Relaxed point defects in ReTeSeCl4 (I-4)

Each is one defect in a periodic cell, named by the atoms that it adds and removes. Nearby atoms may have rearranged, and its site needn't be the most stable one. Unless it was free, the lattice is the bulk crystal's, which may come from another functional.

Re in place of one Cl atom (Cl31Re9Se8Te8, charge +3, atomic moments summing to 0.6 μB), loosely relaxed in r2SCAN+rVV10:
56
Lattice="10.7931 0 0 0 -10.7931 0 0 0 -13.2941" pbc="T T T"
Cl 6.52 -7.973 -13.188
Cl 4.214 -2.919 -12.77
Re 0.231 -9.512 -12.272
Re 10.585 -1.426 -12.296
Cl 9.933 -7.317 -12.053
Cl 0.864 -3.614 -12.074
Se 8.821 -10.527 -11.983
Se 1.973 -0.395 -11.898
Te 8.847 -3.415 -11.573
Te 1.957 -7.518 -11.507
Cl 3.98 -8.654 -10.991
Cl 6.884 -2.249 -10.929
Cl 6.854 -5.856 -10.18
Cl 3.687 -4.838 -10.081
Cl 10.349 -1.672 -9.851
Cl 0.422 -9.245 -9.823
Cl 7.288 -9.418 -9.098
Cl 3.443 -1.144 -9.098
Te 8.514 -7.478 -8.548
Se 4.849 -7.31 -8.145
Cl 8.842 -4.655 -7.956
Se 5.7 -3.354 -8.028
Cl 1.775 -6.139 -7.864
Te 2.157 -2.743 -7.937
Re 6.6 -5.633 -7.77
Re 3.944 -5.074 -7.743
Cl 8.229 -1.16 -6.914
Cl 1.7 -10.343 -6.63
Cl 9.422 -8.343 -6.546
Re 4.991 -6.743 -5.789
Re 5.609 -4.091 -5.711
Re 2.03 -1.57 -5.68
Cl 5.924 -9 -5.538
Se 7.255 -5.893 -5.44
Se 3.357 -5.002 -5.359
Cl 4.2 -1.877 -5.134
Cl 0.265 -2.749 -5.048
Te 7.641 -2.382 -5.017
Te 3.252 -8.542 -4.725
Cl 1.256 -7.433 -4.252
Cl 9.285 -10.392 -3.486
Cl 1.734 -0.348 -3.486
Cl 4.647 -7.127 -3.282
Cl 5.911 -3.852 -3.299
Cl 8.672 -6.861 -2.431
Cl 2.398 -3.989 -2.296
Te 7.553 -8.865 -1.799
Te 3.473 -2.036 -1.471
Se 10.488 -2.026 -1.372
Se 0.407 -8.871 -1.307
Cl 7.283 -0.878 -1.31
Cl 3.595 -9.982 -1.146
Re 9.5 -10.614 -1.025
Re 1.401 -0.299 -0.954
Cl 2.786 -6.528 -0.176
Cl 7.962 -4.322 -0.25

Re in place of one Cl atom (Cl31Re9Se8Te8, charge +1, atomic moments summing to 2.8 μB), loosely relaxed in r2SCAN+rVV10:
56
Lattice="10.7931 0 0 0 -10.7931 0 0 0 -13.2941" pbc="T T T"
Cl 6.511 -7.937 -13.173
Cl 4.15 -2.942 -12.816
Re 0.226 -9.501 -12.286
Re 10.476 -1.388 -12.33
Cl 9.982 -7.269 -12.063
Cl 0.715 -3.62 -12.082
Se 8.778 -10.447 -12.001
Se 1.898 -0.443 -11.897
Te 8.726 -3.338 -11.576
Te 1.983 -7.554 -11.481
Cl 3.986 -8.724 -10.97
Cl 6.763 -2.152 -10.954
Cl 6.879 -5.891 -10.156
Cl 3.7 -4.848 -10.066
Cl 10.194 -1.651 -9.897
Cl 0.437 -9.244 -9.829
Cl 7.351 -9.423 -9.066
Cl 3.474 -1.301 -9.097
Te 8.543 -7.446 -8.506
Se 4.852 -7.292 -8.074
Te 2.143 -2.956 -8.058
Cl 8.893 -4.676 -7.956
Se 5.76 -3.38 -7.993
Cl 1.739 -6.062 -7.807
Re 6.637 -5.643 -7.713
Re 3.973 -5.039 -7.658
Cl 8.341 -1.197 -6.972
Cl 2.149 -10.253 -6.63
Cl 9.528 -8.313 -6.534
Re 5.045 -6.723 -5.727
Re 5.653 -4.065 -5.658
Re 1.915 -1.662 -5.718
Cl 6.063 -8.969 -5.467
Se 7.298 -5.826 -5.379
Cl 4.262 -1.752 -5.374
Se 3.398 -4.978 -5.295
Cl 0.295 -3.127 -5.235
Te 7.528 -2.208 -4.99
Te 3.399 -8.625 -4.728
Cl 1.334 -7.577 -4.288
Cl 9.252 -10.284 -3.491
Cl 1.659 -0.441 -3.507
Cl 4.719 -7.079 -3.216
Cl 5.871 -3.836 -3.242
Cl 8.686 -6.795 -2.388
Cl 2.27 -4.041 -2.251
Te 7.542 -8.802 -1.815
Te 3.382 -2.081 -1.527
Se 10.406 -1.994 -1.397
Se 0.419 -8.86 -1.319
Cl 7.231 -0.788 -1.318
Cl 3.566 -10.039 -1.158
Re 9.471 -10.556 -1.035
Re 1.351 -0.309 -0.963
Cl 2.837 -6.565 -0.151
Cl 7.821 -4.278 -0.249

Re in place of one Cl atom (Cl31Re9Se8Te8, charge -1, atomic moments summing to 2.7 μB), loosely relaxed in r2SCAN+rVV10:
56
Lattice="10.7931 0 0 0 -10.7931 0 0 0 -13.2941" pbc="T T T"
Cl 6.648 -7.661 -13.188
Cl 4.185 -2.953 -13.194
Re 0.317 -9.422 -12.2
Re 10.389 -1.268 -12.232
Cl 10.24 -7.092 -12.045
Se 8.808 -10.208 -11.935
Cl 0.492 -3.553 -11.949
Se 1.877 -0.48 -11.789
Te 8.52 -3.101 -11.478
Te 2.181 -7.592 -11.419
Cl 4.136 -8.872 -10.952
Cl 6.541 -1.887 -10.957
Cl 6.812 -5.879 -10.104
Cl 3.784 -4.772 -9.996
Cl 0.488 -9.122 -9.754
Cl 10.074 -1.493 -9.79
Cl 7.158 -9.493 -8.978
Cl 3.618 -1.073 -8.901
Te 8.398 -7.512 -8.488
Te 2.153 -2.895 -8.096
Se 4.717 -7.186 -8.006
Cl 8.876 -4.788 -7.95
Se 5.781 -3.353 -7.855
Cl 1.717 -5.956 -7.809
Re 6.581 -5.653 -7.643
Re 3.912 -4.926 -7.519
Cl 2.295 -9.452 -6.974
Cl 8.558 -1.412 -6.974
Cl 9.479 -8.391 -6.57
Cl 5.996 -9.04 -5.561
Re 5.04 -6.78 -5.647
Re 2.175 -2.931 -5.604
Re 5.721 -4.082 -5.537
Se 7.311 -5.919 -5.334
Cl 0.22 -4.068 -5.259
Cl 4.347 -1.929 -5.279
Te 3.205 -8.671 -4.954
Se 3.469 -4.993 -4.981
Te 7.704 -2.297 -4.921
Cl 1.32 -1.088 -4.563
Cl 1.251 -7.484 -4.309
Cl 9.333 -10.136 -3.431
Cl 4.849 -7.154 -3.187
Cl 6.044 -3.8 -3.134
Cl 8.969 -6.556 -2.322
Cl 1.743 -4.217 -2.067
Te 7.72 -8.528 -1.819
Te 2.987 -2.203 -1.79
Cl 3.586 -10.306 -1.34
Se 0.599 -8.842 -1.27
Se 10.3 -1.864 -1.332
Cl 7.217 -0.473 -1.268
Re 9.515 -10.38 -0.964
Re 1.335 -0.332 -0.844
Cl 7.689 -4.102 -0.157
Cl 3.079 -6.637 -0.088

Re in place of one Cl atom (Cl31Re9Se8Te8, charge -3, atomic moments summing to 1 μB), loosely relaxed in r2SCAN+rVV10:
56
Lattice="10.7931 0 0 0 -10.7931 0 0 0 -13.2941" pbc="T T T"
Cl 4.395 -2.775 -13.283
Cl 6.522 -7.812 -13.188
Re 10.489 -1.199 -12.173
Re 0.226 -9.303 -12.149
Cl 9.993 -7.005 -12.043
Se 8.779 -10.252 -11.925
Cl 0.75 -3.423 -11.879
Se 1.898 -0.252 -11.685
Te 8.722 -3.155 -11.479
Te 1.929 -7.324 -11.385
Cl 3.971 -8.482 -10.966
Cl 6.695 -2.075 -10.883
Cl 6.841 -5.865 -10.112
Cl 3.762 -4.921 -10.01
Cl 0.385 -9.003 -9.697
Cl 10.109 -1.459 -9.735
Cl 3.664 -1.248 -9.096
Cl 7.351 -9.392 -9.008
Te 8.5 -7.357 -8.471
Te 2.043 -3.089 -8.092
Se 4.817 -7.288 -7.996
Cl 8.814 -4.617 -7.964
Cl 1.755 -6.306 -7.833
Se 5.626 -3.393 -7.844
Re 6.568 -5.636 -7.637
Re 3.849 -5.078 -7.528
Cl 2.643 -9.782 -6.975
Cl 8.335 -1.321 -6.953
Cl 9.582 -8.247 -6.544
Re 5.129 -6.871 -5.653
Re 1.975 -3.191 -5.666
Cl 6.205 -9.098 -5.485
Re 5.585 -4.142 -5.531
Se 7.32 -5.844 -5.331
Cl 4.093 -2.062 -5.294
Cl 0.126 -4.501 -5.225
Te 3.428 -8.866 -4.952
Se 3.384 -5.182 -4.989
Te 7.504 -2.28 -4.902
Cl 0.922 -1.295 -4.891
Cl 1.35 -7.865 -4.352
Cl 9.335 -10.177 -3.404
Cl 4.884 -7.198 -3.168
Cl 5.891 -3.841 -3.126
Cl 2.134 -3.698 -2.467
Cl 8.727 -6.689 -2.381
Te 3.203 -1.598 -1.886
Te 7.608 -8.722 -1.812
Se 10.545 -1.806 -1.277
Se 0.523 -8.749 -1.241
Cl 7.312 -0.683 -1.237
Cl 3.648 -9.845 -0.992
Re 9.545 -10.396 -0.935
Re 1.43 -0.155 -0.74
Cl 7.916 -4.168 -0.176
Cl 2.725 -6.272 -0.062

Te in place of one Re atom (Cl32Re7Se8Te9, charge +1, atomic moments summing to 1.9 μB), loosely relaxed in r2SCAN+rVV10:
56
Lattice="10.7931 0 0 0 -10.7931 0 0 0 -13.2941" pbc="T T T"
Cl 2.805 -6.34 -13.286
Cl 4.25 -2.872 -13.229
Cl 6.476 -8.132 -13.14
Re 10.465 -1.552 -12.449
Se 8.912 -10.519 -12.122
Cl 0.955 -3.578 -12.143
Se 1.784 -0.339 -12.079
Te 0.402 -8.861 -11.752
Te 8.641 -3.428 -11.665
Cl 10.184 -6.476 -11.58
Te 2.279 -6.869 -11.106
Cl 6.777 -2.089 -11.117
Cl 4.025 -8.41 -10.863
Cl 4.022 -4.778 -10.168
Cl 7.036 -5.996 -10.045
Cl 10.17 -1.787 -9.994
Cl 0.606 -9.201 -9.329
Cl 7.538 -9.446 -8.993
Cl 3.41 -1.266 -9.022
Te 2.224 -3.217 -8.443
Te 8.681 -7.478 -8.298
Cl 1.891 -6.117 -8.014
Se 5.905 -3.428 -7.998
Se 5.01 -7.356 -7.935
Cl 9.017 -4.698 -7.837
Re 4.117 -5.081 -7.675
Re 6.762 -5.684 -7.603
Cl 8.309 -1.156 -6.922
Cl 2.478 -9.629 -6.745
Cl 1.212 -2.386 -6.518
Cl 9.589 -8.353 -6.313
Re 5.689 -4.035 -5.66
Re 5.105 -6.689 -5.613
Cl 4.7 -1.775 -5.46
Cl 6.126 -8.93 -5.357
Se 7.348 -5.789 -5.252
Se 3.423 -4.929 -5.345
Te 7.477 -2.122 -4.944
Te 3.345 -8.621 -4.795
Cl 9.475 -3.313 -4.446
Cl 1.352 -7.477 -4.192
Cl 9.158 -10.367 -3.567
Cl 1.476 -0.565 -3.609
Cl 4.856 -6.922 -3.157
Cl 5.938 -3.762 -3.224
Cl 2.109 -4.25 -2.397
Cl 8.597 -6.951 -2.338
Te 7.417 -8.943 -1.855
Te 3.211 -2.185 -1.927
Se 10.333 -2.188 -1.499
Cl 3.501 -10.226 -1.392
Cl 7.12 -0.965 -1.387
Re 9.343 -10.759 -1.161
Se 0.262 -9.01 -1.233
Re 1.249 -0.468 -1.176
Cl 7.668 -4.405 -0.277

Te in place of one Re atom (Cl32Re7Se8Te9, charge +3), loosely relaxed in r2SCAN+rVV10:
56
Lattice="10.7931 0 0 0 -10.7931 0 0 0 -13.2941" pbc="T T T"
Cl 3.048 -6.214 -13.253
Cl 4.166 -2.821 -13.229
Cl 6.467 -8.183 -13.05
Re 10.459 -1.512 -12.533
Cl 0.706 -3.723 -12.258
Se 1.829 -0.476 -12.204
Se 9.05 -10.424 -12.11
Te 0.517 -8.73 -11.773
Cl 9.771 -6.927 -11.765
Te 8.607 -3.341 -11.614
Te 2.388 -6.557 -11.073
Cl 6.79 -1.938 -11.085
Cl 3.872 -8.297 -10.732
Cl 4.143 -4.827 -10.195
Cl 10.27 -1.729 -10.067
Cl 7.127 -5.899 -9.999
Cl 0.562 -9.223 -9.463
Cl 7.706 -9.349 -9.013
Cl 3.355 -1.331 -9.038
Te 2.204 -3.262 -8.392
Te 8.795 -7.381 -8.241
Cl 2.022 -6.296 -8.158
Se 5.154 -7.372 -7.932
Se 5.899 -3.404 -7.948
Cl 9.044 -4.585 -7.752
Re 4.158 -5.132 -7.681
Re 6.825 -5.634 -7.55
Cl 8.152 -1.054 -6.864
Cl 2.547 -9.68 -6.808
Cl 1.203 -2.456 -6.477
Cl 9.705 -8.294 -6.286
Re 5.16 -6.721 -5.607
Re 5.644 -4.042 -5.621
Se 3.404 -5.033 -5.362
Cl 4.581 -1.822 -5.418
Cl 6.254 -8.917 -5.339
Se 7.36 -5.743 -5.189
Te 7.369 -2.069 -4.904
Te 3.45 -8.731 -4.846
Cl 9.409 -3.206 -4.438
Cl 1.446 -7.655 -4.138
Cl 9.109 -10.418 -3.554
Cl 1.413 -0.634 -3.635
Cl 4.87 -6.983 -3.16
Cl 5.846 -3.791 -3.179
Cl 2.096 -4.23 -2.436
Cl 8.571 -6.947 -2.238
Te 3.202 -2.19 -1.981
Te 7.369 -8.907 -1.79
Se 10.267 -2.234 -1.554
Cl 3.394 -10.179 -1.454
Se 0.228 -9.057 -1.335
Cl 7.123 -0.976 -1.289
Re 1.171 -0.479 -1.247
Re 9.312 -0.013 -1.189
Cl 7.621 -4.348 -0.198

Te in place of one Re atom (Cl32Re7Se8Te9, charge -1, atomic moments summing to 1.8 μB), relaxed in r2SCAN+rVV10:
56
Lattice="10.7931 0 0 0 -10.7931 0 0 0 -13.2941" pbc="T T T"
Cl 2.867 -6.577 -12.98
Re 10.409 -1.166 -12.356
Se 8.328 -10.564 -12.332
Se 2.025 -0.503 -12.23
Cl 0.77 -3.356 -12.009
Te 10.644 -9.253 -11.664
Te 8.859 -3.259 -11.493
Cl 10.698 -6.269 -10.997
Cl 6.675 -2.355 -11.041
Cl 4.144 -9.073 -10.892
Te 2.189 -7.589 -10.945
Cl 6.997 -5.95 -10.115
Cl 3.803 -4.732 -10.085
Cl 10.157 -1.363 -9.907
Cl 0.676 -9.269 -9.112
Cl 7.452 -9.466 -8.981
Cl 3.402 -1.208 -9.047
Te 8.628 -7.487 -8.388
Te 2.202 -3.154 -8.433
Se 4.894 -7.269 -7.997
Se 5.894 -3.387 -8.017
Cl 9 -4.711 -7.897
Cl 1.796 -5.925 -7.79
Re 6.721 -5.665 -7.674
Re 4.08 -4.986 -7.639
Cl 8.488 -1.224 -6.955
Cl 2.472 -9.569 -6.691
Cl 1.268 -2.24 -6.471
Cl 9.515 -8.281 -6.343
Re 5.764 -4.01 -5.673
Re 5.086 -6.644 -5.647
Cl 6.041 -8.924 -5.454
Cl 4.862 -1.707 -5.445
Se 7.367 -5.822 -5.341
Se 3.485 -4.821 -5.285
Te 7.629 -2.158 -4.963
Te 3.316 -8.545 -4.759
Cl 9.582 -3.404 -4.399
Cl 1.318 -7.407 -4.164
Cl 9.305 -10.217 -3.672
Cl 1.446 -0.579 -3.655
Cl 4.912 -6.856 -3.183
Cl 6.074 -3.749 -3.24
Cl 8.668 -6.819 -2.412
Cl 1.964 -4.333 -2.299
Te 7.458 -8.842 -2.062
Te 3.112 -2.249 -2.003
Cl 7.077 -0.855 -1.75
Cl 3.549 -10.291 -1.516
Se 10.286 -2.104 -1.355
Re 9.312 -10.671 -1.267
Re 1.266 -0.442 -1.191
Se 0.275 -8.962 -1.041
Cl 6.317 -8.061 -0.14
Cl 8.118 -4.467 -0.096
Cl 4.336 -2.995 -0.129

Te in place of one Re atom (Cl32Re7Se8Te9, charge +2, atomic moments summing to 1 μB), loosely relaxed in r2SCAN+rVV10:
56
Lattice="10.7931 0 0 0 -10.7931 0 0 0 -13.2941" pbc="T T T"
Cl 4.225 -2.855 -13.246
Cl 6.508 -8.152 -13.091
Re 10.511 -1.556 -12.475
Cl 0.797 -3.735 -12.198
Se 9.079 -10.467 -12.109
Se 1.866 -0.445 -12.103
Te 0.544 -8.799 -11.767
Cl 9.881 -6.862 -11.705
Te 8.611 -3.363 -11.662
Te 2.348 -6.616 -11.16
Cl 6.786 -1.999 -11.075
Cl 3.957 -8.245 -10.793
Cl 4.106 -4.776 -10.197
Cl 7.09 -5.948 -10.005
Cl 10.247 -1.788 -10.02
Cl 0.563 -9.211 -9.413
Cl 7.621 -9.397 -9.004
Cl 3.378 -1.298 -8.994
Te 2.211 -3.247 -8.417
Te 8.734 -7.433 -8.259
Cl 1.97 -6.237 -8.163
Se 5.899 -3.421 -7.964
Se 5.087 -7.375 -7.932
Cl 9.026 -4.645 -7.765
Re 4.135 -5.117 -7.692
Re 6.79 -5.663 -7.562
Cl 8.211 -1.11 -6.874
Cl 2.491 -9.673 -6.768
Cl 1.177 -2.454 -6.501
Cl 9.631 -8.342 -6.291
Re 5.116 -6.712 -5.61
Re 5.641 -4.043 -5.636
Se 3.385 -4.998 -5.375
Cl 4.608 -1.806 -5.446
Cl 6.177 -8.93 -5.342
Se 7.33 -5.767 -5.202
Te 7.391 -2.096 -4.906
Te 3.381 -8.681 -4.819
Cl 9.403 -3.263 -4.413
Cl 1.383 -7.56 -4.181
Cl 9.144 -10.392 -3.579
Cl 1.465 -0.615 -3.577
Cl 4.836 -6.955 -3.16
Cl 5.845 -3.776 -3.195
Cl 2.117 -4.162 -2.465
Cl 8.608 -6.944 -2.3
Te 3.226 -2.127 -1.959
Te 7.41 -8.92 -1.828
Se 10.306 -2.207 -1.511
Cl 3.435 -10.146 -1.379
Se 0.275 -9.035 -1.295
Cl 7.112 -0.938 -1.288
Re 9.338 -10.776 -1.197
Re 1.21 -0.459 -1.143
Cl 7.636 -4.337 -0.273
Cl 2.958 -6.29 -0.065

Te in place of one Re atom (Cl32Re7Se8Te9, charge -2, atomic moments summing to 0.9 μB), loosely relaxed in r2SCAN+rVV10:
56
Lattice="10.7931 0 0 0 -10.7931 0 0 0 -13.2941" pbc="T T T"
Cl 2.864 -6.42 -12.853
Se 8.337 -10.53 -12.38
Re 10.379 -1.229 -12.408
Se 1.993 -0.448 -12.221
Cl 0.777 -3.37 -12.021
Te 0.069 -9.387 -11.707
Te 8.822 -3.275 -11.524
Cl 6.646 -2.351 -11.032
Cl 4.126 -9.001 -10.877
Cl 10.645 -6.266 -10.897
Te 2.166 -7.497 -10.849
Cl 6.96 -5.963 -10.111
Cl 3.816 -4.66 -10.052
Cl 10.11 -1.396 -9.938
Cl 0.754 -9.334 -9.079
Cl 7.388 -9.496 -8.966
Cl 3.474 -1.142 -9.017
Te 8.594 -7.524 -8.416
Te 2.242 -3.072 -8.419
Se 4.849 -7.239 -7.983
Se 5.927 -3.376 -7.995
Cl 8.999 -4.75 -7.905
Cl 1.778 -5.82 -7.745
Re 6.711 -5.672 -7.669
Re 4.085 -4.938 -7.61
Cl 8.511 -1.239 -6.956
Cl 2.473 -9.512 -6.681
Cl 9.502 -8.295 -6.366
Cl 1.319 -2.164 -6.448
Re 5.798 -4.009 -5.653
Re 5.075 -6.629 -5.63
Cl 6.003 -8.921 -5.457
Cl 4.932 -1.692 -5.406
Se 7.372 -5.849 -5.342
Se 3.508 -4.781 -5.249
Te 7.692 -2.191 -4.949
Te 3.29 -8.518 -4.727
Cl 9.642 -3.475 -4.463
Cl 1.294 -7.359 -4.174
Cl 9.271 -10.204 -3.715
Cl 1.428 -0.467 -3.743
Cl 4.924 -6.837 -3.167
Cl 6.135 -3.763 -3.225
Cl 8.695 -6.838 -2.428
Cl 1.898 -4.426 -2.278
Te 7.464 -8.864 -2.082
Te 3.04 -2.32 -2.002
Cl 7.046 -0.846 -1.815
Cl 3.577 -10.414 -1.553
Se 10.257 -2.143 -1.418
Re 9.307 -10.692 -1.291
Re 1.256 -0.515 -1.251
Se 0.319 -9.032 -1.073
Cl 6.293 -8.061 -0.175
Cl 8.032 -4.535 -0.089
Cl 4.323 -3.031 -0.143

Te in place of one Se atom (Cl32Re8Se7Te9, charge +2), loosely relaxed in r2SCAN+rVV10:
56
Lattice="10.7931 0 0 0 -10.7931 0 0 0 -13.2941" pbc="T T T"
Cl 4.244 -2.968 -13.202
Cl 6.456 -7.92 -13.113
Re 0.255 -9.488 -12.196
Re 10.543 -1.297 -12.243
Cl 0.759 -3.537 -12.085
Cl 10.038 -7.237 -12.002
Se 8.784 -10.378 -11.919
Se 2.02 -0.411 -11.941
Te 8.731 -3.264 -11.562
Te 2.082 -7.571 -11.417
Cl 6.741 -2.132 -10.974
Cl 4.03 -8.772 -10.846
Cl 6.987 -5.899 -10.099
Cl 3.816 -4.889 -10.095
Cl 0.464 -9.275 -9.782
Cl 10.313 -1.575 -9.839
Cl 7.461 -9.408 -8.985
Cl 3.275 -1.4 -9.011
Te 8.675 -7.44 -8.472
Te 2.099 -3.379 -8.454
Se 5.028 -7.328 -7.978
Se 5.792 -3.436 -7.99
Cl 1.842 -6.184 -7.891
Cl 8.987 -4.631 -7.91
Re 6.766 -5.642 -7.641
Re 4.052 -5.121 -7.641
Cl 2.619 -9.681 -6.913
Cl 8.304 -1.156 -6.815
Cl 9.687 -8.319 -6.541
Cl 1.092 -2.508 -6.516
Re 5.165 -6.706 -5.613
Re 5.641 -4.071 -5.618
Cl 6.216 -8.931 -5.418
Cl 4.596 -1.852 -5.439
Se 7.41 -5.775 -5.307
Se 3.4 -5.005 -5.302
Te 3.43 -8.723 -4.938
Te 7.416 -2.106 -4.866
Cl 1.386 -7.616 -4.387
Cl 9.388 -3.256 -4.233
Cl 9.187 -10.231 -3.433
Cl 1.589 -0.485 -3.447
Cl 4.905 -6.973 -3.197
Cl 5.848 -3.83 -3.194
Cl 8.56 -6.733 -2.328
Cl 1.96 -4.028 -2.326
Te 7.448 -8.767 -1.776
Te 3.233 -2.097 -1.84
Te 0.444 -8.616 -1.405
Cl 3.637 -10.093 -1.251
Se 10.406 -1.875 -1.327
Cl 7.229 -0.747 -1.233
Re 9.437 -10.471 -0.966
Re 1.385 -0.223 -0.981
Cl 7.921 -4.191 -0.257
Cl 2.97 -6.576 -0.065

Te in place of one Se atom (Cl32Re8Se7Te9, charge +1, atomic moments summing to 0.9 μB), relaxed in r2SCAN+rVV10:
56
Lattice="10.7931 0 0 0 -10.7931 0 0 0 -13.2941" pbc="T T T"
Cl 4.245 -2.957 -13.171
Cl 6.473 -7.908 -13.098
Re 10.536 -1.303 -12.263
Re 0.253 -9.474 -12.207
Cl 0.758 -3.542 -12.087
Cl 10.024 -7.233 -11.978
Se 2.003 -0.405 -11.952
Se 8.793 -10.382 -11.927
Te 8.742 -3.263 -11.553
Te 2.065 -7.558 -11.423
Cl 6.747 -2.125 -10.977
Cl 4.027 -8.755 -10.873
Cl 6.993 -5.902 -10.103
Cl 3.811 -4.889 -10.101
Cl 0.496 -9.263 -9.782
Cl 10.292 -1.586 -9.844
Cl 7.495 -9.409 -8.986
Cl 3.261 -1.402 -9.015
Te 8.672 -7.421 -8.432
Te 2.109 -3.391 -8.425
Se 5.019 -7.351 -7.992
Se 5.795 -3.424 -7.993
Cl 1.846 -6.193 -7.88
Cl 8.974 -4.619 -7.895
Re 6.744 -5.65 -7.649
Re 4.066 -5.129 -7.649
Cl 2.607 -9.708 -6.897
Cl 8.302 -1.126 -6.816
Cl 9.68 -8.312 -6.499
Cl 1.103 -2.508 -6.487
Re 5.144 -6.723 -5.647
Re 5.665 -4.058 -5.645
Cl 6.201 -8.954 -5.418
Cl 4.611 -1.83 -5.425
Se 7.379 -5.785 -5.31
Se 3.431 -4.996 -5.307
Te 3.432 -8.719 -4.932
Te 7.408 -2.104 -4.873
Cl 1.387 -7.593 -4.402
Cl 9.396 -3.25 -4.256
Cl 1.589 -0.515 -3.457
Cl 9.179 -10.233 -3.439
Cl 4.88 -6.993 -3.205
Cl 5.885 -3.809 -3.199
Cl 8.572 -6.74 -2.334
Cl 1.997 -4.035 -2.336
Te 7.45 -8.766 -1.767
Te 3.242 -2.084 -1.82
Te 0.466 -8.632 -1.404
Cl 3.634 -10.102 -1.251
Se 10.378 -1.895 -1.338
Cl 7.216 -0.738 -1.228
Re 9.439 -10.468 -0.975
Re 1.365 -0.258 -0.995
Cl 7.909 -4.211 -0.24
Cl 2.963 -6.546 -0.067

Te in place of one Cl atom (Cl31Re8Se8Te9, charge +1), loosely relaxed in r2SCAN+rVV10:
56
Lattice="10.7931 0 0 0 -10.7931 0 0 0 -13.2941" pbc="T T T"
Cl 6.502 -7.916 -13.195
Cl 4.206 -2.891 -12.856
Re 0.223 -9.457 -12.263
Re 10.5 -1.341 -12.296
Se 8.782 -10.411 -11.992
Cl 9.962 -7.23 -12.045
Cl 0.762 -3.565 -12.034
Se 1.916 -0.383 -11.864
Te 8.751 -3.301 -11.575
Te 1.96 -7.51 -11.476
Cl 3.968 -8.657 -10.915
Cl 6.777 -2.139 -10.935
Cl 6.937 -5.908 -10.156
Cl 3.718 -5.035 -10.071
Cl 10.204 -1.612 -9.855
Cl 0.427 -9.202 -9.805
Cl 7.552 -9.327 -9.059
Cl 3.008 -1.516 -8.998
Te 8.693 -7.334 -8.494
Te 1.935 -3.51 -8.253
Se 5.647 -3.441 -8.079
Se 5.037 -7.397 -8.013
Cl 8.893 -4.506 -8.024
Cl 1.799 -6.304 -7.743
Re 6.704 -5.624 -7.722
Re 4.012 -5.211 -7.645
Cl 8.132 -1.051 -7.107
Cl 2.723 -9.718 -6.857
Cl 9.693 -8.176 -6.521
Re 5.221 -6.761 -5.674
Re 5.608 -4.045 -5.719
Te 1.506 -2.404 -5.721
Cl 6.33 -8.954 -5.452
Cl 4.029 -1.992 -5.515
Se 7.408 -5.717 -5.395
Se 3.473 -5.16 -5.253
Te 7.436 -2.054 -5.111
Te 3.539 -8.739 -4.866
Cl 9.6 -3.149 -4.815
Cl 1.496 -7.683 -4.307
Cl 9.288 -10.286 -3.486
Cl 1.733 -0.42 -3.367
Cl 5.957 -3.619 -3.325
Cl 5.014 -7 -3.213
Cl 8.694 -6.779 -2.409
Cl 2.319 -3.969 -2.298
Te 7.549 -8.783 -1.825
Te 3.388 -1.975 -1.546
Se 10.446 -1.958 -1.355
Se 0.418 -8.814 -1.302
Cl 7.256 -0.781 -1.325
Cl 3.595 -9.972 -1.084
Re 9.484 -10.527 -1.021
Re 1.366 -0.247 -0.924
Cl 7.855 -4.242 -0.251
Cl 2.829 -6.491 -0.122

Te in place of one Cl atom (Cl31Re8Se8Te9, charge +3), loosely relaxed in r2SCAN+rVV10:
56
Lattice="10.7931 0 0 0 -10.7931 0 0 0 -13.2941" pbc="T T T"
Cl 6.6 -7.903 -13.161
Cl 3.648 -3.138 -12.744
Re 0.312 -9.472 -12.263
Re 10.701 -1.434 -12.193
Cl 10.062 -7.25 -12.051
Te 1.39 -3.703 -12.013
Se 8.909 -10.46 -11.887
Se 2.084 -0.301 -11.937
Te 2.103 -7.548 -11.554
Te 8.793 -3.305 -11.408
Cl 4.109 -8.667 -11.008
Cl 6.842 -2.087 -11.036
Cl 3.979 -4.923 -10.152
Cl 6.988 -5.87 -10.081
Cl 0.588 -9.176 -9.836
Cl 10.382 -1.584 -9.758
Cl 7.462 -9.415 -8.966
Cl 3.234 -1.234 -8.931
Te 2.116 -3.241 -8.424
Te 8.654 -7.472 -8.334
Se 5.002 -7.37 -8.014
Cl 1.857 -6.112 -8.031
Se 5.805 -3.358 -8.001
Re 4.087 -5.116 -7.759
Cl 8.944 -4.628 -7.832
Re 6.712 -5.62 -7.662
Cl 2.345 -9.544 -6.851
Cl 8.32 -1.132 -6.786
Cl 1.027 -2.555 -6.499
Cl 9.524 -8.324 -6.345
Re 5.075 -6.714 -5.683
Re 5.648 -4.027 -5.672
Cl 6.061 -8.954 -5.421
Se 3.408 -4.958 -5.4
Cl 4.585 -1.809 -5.415
Se 7.3 -5.789 -5.294
Te 3.261 -8.594 -4.904
Te 7.406 -2.092 -4.846
Cl 1.314 -7.379 -4.303
Cl 9.361 -3.285 -4.224
Cl 1.689 -0.679 -3.461
Cl 9.285 -10.393 -3.406
Cl 4.829 -6.963 -3.242
Cl 5.847 -3.798 -3.217
Cl 8.756 -6.84 -2.387
Cl 2.085 -4.004 -2.442
Te 3.185 -1.983 -1.941
Te 7.563 -8.796 -1.809
Cl 3.576 -10.067 -1.315
Se 0.395 -8.863 -1.327
Se 10.416 -2.007 -1.281
Cl 7.257 -0.797 -1.171
Re 1.351 -0.282 -0.968
Re 9.478 -10.576 -0.934
Cl 2.921 -6.649 -0.295
Cl 8.057 -4.34 -0.077
